Relaxed structures from a DFT study of the surface groups on fluorinated wurtzite ZnO(10-10), with 11.9 F per nm²

They can include metastable forms, forms that only their symmetry keeps from distorting, and reference structures, such as a clean host or a free molecule. Many lattices were held, and may come from another functional. Learned potentials proposed many of the starting structures, and made any amorphous part.

A slab (32 F, 48 O and 64 Zn atoms), relaxed in r2SCAN+rVV10 with the first 72 atoms held:
144
Lattice="12.9027 0 0 0 10.3924 0 0 0 23" pbc="T T F"
F 0.228 5.084 4.75
F 6.679 5.086 4.752
F 0.231 10.291 4.75
F 6.679 10.28 4.751
F 3.348 4.795 5.31
F 9.801 4.792 5.317
F 3.35 9.99 5.315
F 9.803 9.985 5.325
Zn 5.143 0.086 5.915
Zn 11.598 0.092 5.913
Zn 5.142 5.278 5.915
Zn 11.596 5.282 5.915
Zn 1.609 5.006 6.102
Zn 8.059 5.004 6.104
Zn 1.609 10.204 6.104
Zn 8.057 10.197 6.105
O 4.894 1.881 6.502
O 11.345 1.885 6.503
O 4.891 7.072 6.505
O 11.343 7.074 6.505
F 1.657 1.815 6.674
F 8.106 1.809 6.673
F 1.655 7.01 6.674
F 8.105 7.008 6.674
O 0.067 4.546 7.315
O 6.515 4.541 7.314
O 0.065 9.74 7.312
O 6.511 9.736 7.314
Zn 3.394 2.386 7.43
Zn 9.843 2.387 7.43
Zn 6.365 2.623 7.396
Zn 12.816 2.628 7.396
Zn 3.392 7.582 7.43
Zn 9.843 7.583 7.43
Zn 6.362 7.818 7.395
Zn 12.815 7.821 7.395
F 2.96 4.326 7.734
F 9.396 4.321 7.739
F 2.952 9.521 7.737
F 9.393 9.515 7.744
Zn 0.012 5.168 9.164
Zn 6.464 5.165 9.163
Zn 0.011 10.362 9.162
Zn 6.462 10.361 9.163
O 0.014 1.943 9.255
O 3.229 1.921 9.323
O 6.466 1.941 9.256
O 9.68 1.92 9.323
O 0.015 7.141 9.256
O 3.228 7.118 9.324
O 6.466 7.138 9.256
O 9.68 7.115 9.324
Zn 3.212 5.186 9.516
Zn 9.664 5.185 9.516
Zn 3.213 10.382 9.517
Zn 9.664 10.382 9.517
Zn 1.595 2.583 10.191
Zn 4.875 2.57 10.197
Zn 8.046 2.583 10.191
Zn 11.327 2.569 10.197
O 4.884 4.542 10.231
O 11.336 4.541 10.231
Zn 1.595 7.781 10.191
Zn 4.876 7.765 10.197
Zn 8.047 7.78 10.191
Zn 11.326 7.766 10.197
O 4.884 9.737 10.231
O 11.336 9.738 10.231
O 1.552 4.545 10.269
O 8.002 4.544 10.27
O 1.551 9.742 10.269
O 8.002 9.741 10.27
Zn 1.563 0.013 12.128
Zn 8.013 0.012 12.128
O 1.552 1.975 12.066
O 4.892 1.961 12.099
O 8.003 1.974 12.066
O 11.343 1.961 12.099
Zn 1.563 5.209 12.128
Zn 4.906 5.176 12.099
Zn 8.014 5.208 12.128
Zn 11.357 5.176 12.099
O 1.552 7.171 12.066
O 4.892 7.157 12.1
O 8.003 7.17 12.066
O 11.343 7.157 12.099
Zn 4.906 10.372 12.099
Zn 11.357 10.372 12.099
Zn 3.217 2.617 12.815
Zn 9.668 2.617 12.815
Zn 3.217 7.813 12.814
Zn 9.668 7.813 12.815
O 3.232 4.556 12.971
O 9.683 4.556 12.971
O 3.231 9.752 12.971
O 9.683 9.752 12.971
O 0.008 4.557 13.098
O 6.459 4.556 13.099
O 0.008 9.752 13.098
O 6.459 9.752 13.099
Zn 0.018 2.582 13.188
Zn 6.47 2.58 13.188
Zn 0.018 7.777 13.188
Zn 6.47 7.777 13.188
F 2.96 1.756 14.599
F 9.412 1.756 14.599
F 2.96 6.952 14.599
F 9.412 6.953 14.599
Zn 3.396 4.998 14.872
Zn 9.847 4.998 14.872
Zn 3.396 10.194 14.872
Zn 9.847 10.194 14.872
Zn 6.347 0.038 14.961
Zn 12.798 0.038 14.96
O 0.061 1.959 15.035
O 6.512 1.958 15.036
Zn 6.347 5.234 14.961
Zn 12.798 5.234 14.96
O 0.061 7.155 15.035
O 6.512 7.154 15.036
F 1.658 4.43 15.647
F 8.109 4.43 15.647
F 1.658 9.627 15.647
F 8.109 9.626 15.647
O 4.869 4.494 15.846
O 11.321 4.494 15.845
O 4.869 9.69 15.846
O 11.321 9.69 15.846
Zn 1.609 2.43 16.236
Zn 8.061 2.43 16.237
Zn 1.609 7.626 16.236
Zn 8.061 7.626 16.237
Zn 5.13 2.695 16.429
Zn 11.582 2.695 16.428
Zn 5.13 7.891 16.429
Zn 11.582 7.891 16.428
F 3.342 2.2 17.036
F 9.794 2.2 17.036
F 3.342 7.396 17.036
F 9.794 7.396 17.036
F 0.224 2.526 17.59
F 6.676 2.526 17.59
F 0.224 7.722 17.59
F 6.676 7.722 17.591

A slab (32 F, 48 O and 64 Zn atoms), relaxed in rev-vdW-DF2 with the first 72 atoms held:
144
Lattice="12.9027 0 0 0 10.3924 0 0 0 23" pbc="T T F"
F 0.228 5.084 4.75
F 6.679 5.086 4.752
F 0.231 10.291 4.75
F 6.679 10.28 4.751
F 3.348 4.795 5.31
F 9.801 4.792 5.317
F 3.35 9.99 5.315
F 9.803 9.985 5.325
Zn 5.143 0.086 5.915
Zn 11.598 0.092 5.913
Zn 5.142 5.278 5.915
Zn 11.596 5.282 5.915
Zn 1.609 5.006 6.102
Zn 8.059 5.004 6.104
Zn 1.609 10.204 6.104
Zn 8.057 10.197 6.105
O 4.894 1.881 6.502
O 11.345 1.885 6.503
O 4.891 7.072 6.505
O 11.343 7.074 6.505
F 1.657 1.815 6.674
F 8.106 1.809 6.673
F 1.655 7.01 6.674
F 8.105 7.008 6.674
O 0.067 4.546 7.315
O 6.515 4.541 7.314
O 0.065 9.74 7.312
O 6.511 9.736 7.314
Zn 3.394 2.386 7.43
Zn 9.843 2.387 7.43
Zn 6.365 2.623 7.396
Zn 12.816 2.628 7.396
Zn 3.392 7.582 7.43
Zn 9.843 7.583 7.43
Zn 6.362 7.818 7.395
Zn 12.815 7.821 7.395
F 2.96 4.326 7.734
F 9.396 4.321 7.739
F 2.952 9.521 7.737
F 9.393 9.515 7.744
Zn 0.012 5.168 9.164
Zn 6.464 5.165 9.163
Zn 0.011 10.362 9.162
Zn 6.462 10.361 9.163
O 0.014 1.943 9.255
O 3.229 1.921 9.323
O 6.466 1.941 9.256
O 9.68 1.92 9.323
O 0.015 7.141 9.256
O 3.228 7.118 9.324
O 6.466 7.138 9.256
O 9.68 7.115 9.324
Zn 3.212 5.186 9.516
Zn 9.664 5.185 9.516
Zn 3.213 10.382 9.517
Zn 9.664 10.382 9.517
Zn 1.595 2.583 10.191
Zn 4.875 2.57 10.197
Zn 8.046 2.583 10.191
Zn 11.327 2.569 10.197
O 4.884 4.542 10.231
O 11.336 4.541 10.231
Zn 1.595 7.781 10.191
Zn 4.876 7.765 10.197
Zn 8.047 7.78 10.191
Zn 11.326 7.766 10.197
O 4.884 9.737 10.231
O 11.336 9.738 10.231
O 1.552 4.545 10.269
O 8.002 4.544 10.27
O 1.551 9.742 10.269
O 8.002 9.741 10.27
O 1.548 1.962 12.086
O 4.905 1.956 12.115
O 7.999 1.962 12.086
O 11.356 1.956 12.115
Zn 4.905 5.166 12.123
Zn 11.356 5.166 12.123
O 1.548 7.158 12.085
O 4.905 7.152 12.115
O 7.999 7.158 12.086
O 11.356 7.152 12.115
Zn 4.905 10.362 12.123
Zn 11.356 10.362 12.123
Zn 1.561 5.182 12.151
Zn 8.011 5.182 12.151
Zn 1.56 10.379 12.151
Zn 8.011 10.378 12.151
Zn 3.221 7.78 12.85
Zn 3.221 2.584 12.85
Zn 9.672 2.583 12.85
Zn 9.672 7.779 12.85
O 3.231 4.538 13.014
O 9.683 4.538 13.014
O 3.231 9.734 13.014
O 9.682 9.734 13.014
Zn 0.021 2.567 13.246
Zn 6.472 2.567 13.246
O 0.004 4.552 13.153
O 6.456 4.552 13.154
Zn 0.021 7.763 13.246
Zn 6.472 7.763 13.246
O 0.004 9.748 13.154
O 6.455 9.748 13.154
F 3.01 1.766 14.674
F 9.462 1.767 14.674
F 3.01 6.963 14.674
F 9.462 6.963 14.674
Zn 3.392 4.974 14.922
Zn 9.843 4.974 14.921
Zn 3.392 10.17 14.921
Zn 9.843 10.17 14.921
Zn 6.343 0.035 15.032
Zn 12.795 0.035 15.031
Zn 6.343 5.231 15.031
Zn 12.795 5.231 15.031
O 0.066 1.964 15.117
O 6.518 1.964 15.117
O 0.066 7.16 15.117
O 6.518 7.16 15.117
F 1.657 4.431 15.76
F 8.108 4.431 15.76
F 1.657 9.627 15.76
F 8.108 9.627 15.76
O 4.86 4.499 15.94
O 11.312 4.499 15.939
O 4.86 9.695 15.94
O 11.312 9.695 15.94
Zn 1.592 2.407 16.361
Zn 8.043 2.407 16.361
Zn 1.591 7.603 16.361
Zn 8.043 7.603 16.361
Zn 5.107 2.701 16.545
Zn 11.558 2.701 16.544
Zn 5.107 7.897 16.545
Zn 11.558 7.897 16.544
F 3.319 2.172 17.18
F 9.77 2.171 17.18
F 3.319 7.367 17.18
F 9.77 7.368 17.18
F 0.189 2.471 17.726
F 6.64 2.471 17.726
F 0.189 7.667 17.726
F 6.64 7.667 17.726

A slab (32 F, 48 O and 64 Zn atoms), relaxed in PBEsol with the first 72 atoms held:
144
Lattice="12.9027 0 0 0 10.3924 0 0 0 23" pbc="T T F"
F 0.228 5.084 4.75
F 6.679 5.086 4.752
F 0.231 10.291 4.75
F 6.679 10.28 4.751
F 3.348 4.795 5.31
F 9.801 4.792 5.317
F 3.35 9.99 5.315
F 9.803 9.985 5.325
Zn 5.143 0.086 5.915
Zn 11.598 0.092 5.913
Zn 5.142 5.278 5.915
Zn 11.596 5.282 5.915
Zn 1.609 5.006 6.102
Zn 8.059 5.004 6.104
Zn 1.609 10.204 6.104
Zn 8.057 10.197 6.105
O 4.894 1.881 6.502
O 11.345 1.885 6.503
O 4.891 7.072 6.505
O 11.343 7.074 6.505
F 1.657 1.815 6.674
F 8.106 1.809 6.673
F 1.655 7.01 6.674
F 8.105 7.008 6.674
O 0.067 4.546 7.315
O 6.515 4.541 7.314
O 0.065 9.74 7.312
O 6.511 9.736 7.314
Zn 3.394 2.386 7.43
Zn 9.843 2.387 7.43
Zn 6.365 2.623 7.396
Zn 12.816 2.628 7.396
Zn 3.392 7.582 7.43
Zn 9.843 7.583 7.43
Zn 6.362 7.818 7.395
Zn 12.815 7.821 7.395
F 2.96 4.326 7.734
F 9.396 4.321 7.739
F 2.952 9.521 7.737
F 9.393 9.515 7.744
Zn 0.012 5.168 9.164
Zn 6.464 5.165 9.163
Zn 0.011 10.362 9.162
Zn 6.462 10.361 9.163
O 0.014 1.943 9.255
O 3.229 1.921 9.323
O 6.466 1.941 9.256
O 9.68 1.92 9.323
O 0.015 7.141 9.256
O 3.228 7.118 9.324
O 6.466 7.138 9.256
O 9.68 7.115 9.324
Zn 3.212 5.186 9.516
Zn 9.664 5.185 9.516
Zn 3.213 10.382 9.517
Zn 9.664 10.382 9.517
Zn 1.595 2.583 10.191
Zn 4.875 2.57 10.197
Zn 8.046 2.583 10.191
Zn 11.327 2.569 10.197
O 4.884 4.542 10.231
O 11.336 4.541 10.231
Zn 1.595 7.781 10.191
Zn 4.876 7.765 10.197
Zn 8.047 7.78 10.191
Zn 11.326 7.766 10.197
O 4.884 9.737 10.231
O 11.336 9.738 10.231
O 1.552 4.545 10.269
O 8.002 4.544 10.27
O 1.551 9.742 10.269
O 8.002 9.741 10.27
O 1.546 1.961 12.066
O 4.898 1.955 12.1
O 7.998 1.961 12.066
O 11.35 1.955 12.1
Zn 1.567 5.192 12.131
Zn 4.902 5.174 12.103
Zn 8.018 5.192 12.132
Zn 11.353 5.174 12.103
O 1.546 7.157 12.066
O 4.898 7.152 12.1
O 7.997 7.157 12.066
O 11.35 7.152 12.099
Zn 1.567 10.389 12.132
Zn 4.902 10.37 12.103
Zn 8.018 10.388 12.132
Zn 11.353 10.37 12.103
Zn 3.216 2.594 12.805
Zn 9.668 2.594 12.805
Zn 3.216 7.79 12.805
Zn 9.668 7.79 12.805
O 3.233 4.535 12.971
O 9.685 4.535 12.97
O 3.233 9.731 12.971
O 9.684 9.731 12.971
O 0.007 4.555 13.103
O 6.458 4.555 13.103
O 0.007 9.751 13.103
O 6.458 9.751 13.104
Zn 0.017 2.582 13.193
Zn 6.469 2.582 13.193
Zn 0.017 7.778 13.193
Zn 6.469 7.778 13.193
F 2.971 1.747 14.604
F 9.423 1.747 14.604
F 2.971 6.943 14.604
F 9.423 6.943 14.604
Zn 3.404 4.987 14.865
Zn 9.855 4.987 14.865
Zn 3.403 10.183 14.865
Zn 9.855 10.183 14.865
Zn 6.351 0.059 14.958
Zn 12.803 0.058 14.958
O 0.069 1.976 15.049
O 6.521 1.976 15.05
Zn 6.351 5.255 14.958
Zn 12.803 5.255 14.957
O 0.069 7.172 15.049
O 6.521 7.172 15.05
F 1.661 4.445 15.661
F 8.113 4.445 15.661
F 1.661 9.641 15.661
F 8.113 9.641 15.661
O 4.877 4.524 15.859
O 11.329 4.524 15.858
O 4.877 9.72 15.859
O 11.328 9.72 15.859
Zn 1.611 2.441 16.256
Zn 8.062 2.441 16.256
Zn 1.611 7.637 16.256
Zn 8.062 7.637 16.256
Zn 5.143 2.733 16.442
Zn 11.594 2.733 16.442
Zn 5.143 7.929 16.442
Zn 11.594 7.929 16.442
F 3.346 2.244 17.054
F 9.798 2.244 17.054
F 3.346 7.44 17.054
F 9.798 7.44 17.054
F 0.222 2.522 17.615
F 6.673 2.522 17.615
F 0.222 7.719 17.615
F 6.673 7.719 17.615
